Relaxed surfaces of Hf2Ta2C3 (R-3m)

Miller indices refer to the conventional cell with roughly a = 3.2 Å, c = 30.5 Å. A slab's termination, or an adsorbate's site, needn't be the most stable one. Unless it was free, the lattice is the bulk crystal's, which may come from another functional.

A (10-17) slab with O added as an adsorbate (C24Hf16OTa16), relaxed in r2SCAN with the first 28 atoms held:
57
Lattice="6.4108 0 0 -1.6027 12.137 0 0 0 22.5465" pbc="T T F"
C 1.601 3.234 6.39
C 4.806 3.234 6.39
C -0.004 12.03 6.367
C 3.201 12.03 6.367
Hf -0.003 1.632 6.466
Hf 3.202 1.632 6.466
Ta 1.598 10.646 6.47
Ta 4.803 10.646 6.47
Hf -0.001 4.837 6.59
Hf 3.205 4.837 6.59
C 1.603 6.606 6.573
C 4.808 6.606 6.573
Ta 0.001 8.002 6.873
Ta 3.207 8.002 6.873
Ta -0.004 12.083 8.644
Ta 3.201 12.083 8.644
C -0.002 1.437 8.699
C 3.203 1.437 8.699
Hf 1.601 3.111 8.764
Hf 4.807 3.111 8.764
C -0.001 4.726 8.804
C 3.205 4.726 8.804
Hf 1.603 6.334 8.959
Hf 4.809 6.334 8.959
C 0.001 8.026 8.998
C 3.206 8.026 8.998
Ta 1.606 9.54 9.13
Ta 4.811 9.54 9.13
Ta -0.001 1.396 10.928
Ta 3.2 1.396 10.928
C 1.602 2.923 11.055
C 4.807 2.916 11.054
Hf 0.002 4.606 11.079
Hf 3.202 4.606 11.078
C 1.602 6.213 11.244
C 4.808 6.214 11.241
Hf 0.001 7.831 11.276
Hf 3.205 7.832 11.278
C 1.607 9.504 11.344
C 4.805 9.504 11.344
Ta 0.002 11.001 11.41
Ta 3.207 11.003 11.411
Ta 4.807 2.95 13.148
Ta 1.601 2.935 13.211
Hf 4.809 6.11 13.449
C 0.001 4.337 13.454
C 3.204 4.337 13.455
Hf 1.601 6.11 13.45
Ta 0.026 0.289 13.62
Ta 3.181 0.289 13.618
C 3.207 7.69 13.64
Hf 1.61 9.312 13.577
Hf 4.802 9.31 13.576
C 0 10.95 13.606
C -0.001 7.693 13.651
C 3.206 11.02 13.725
O 1.602 1.393 14.499
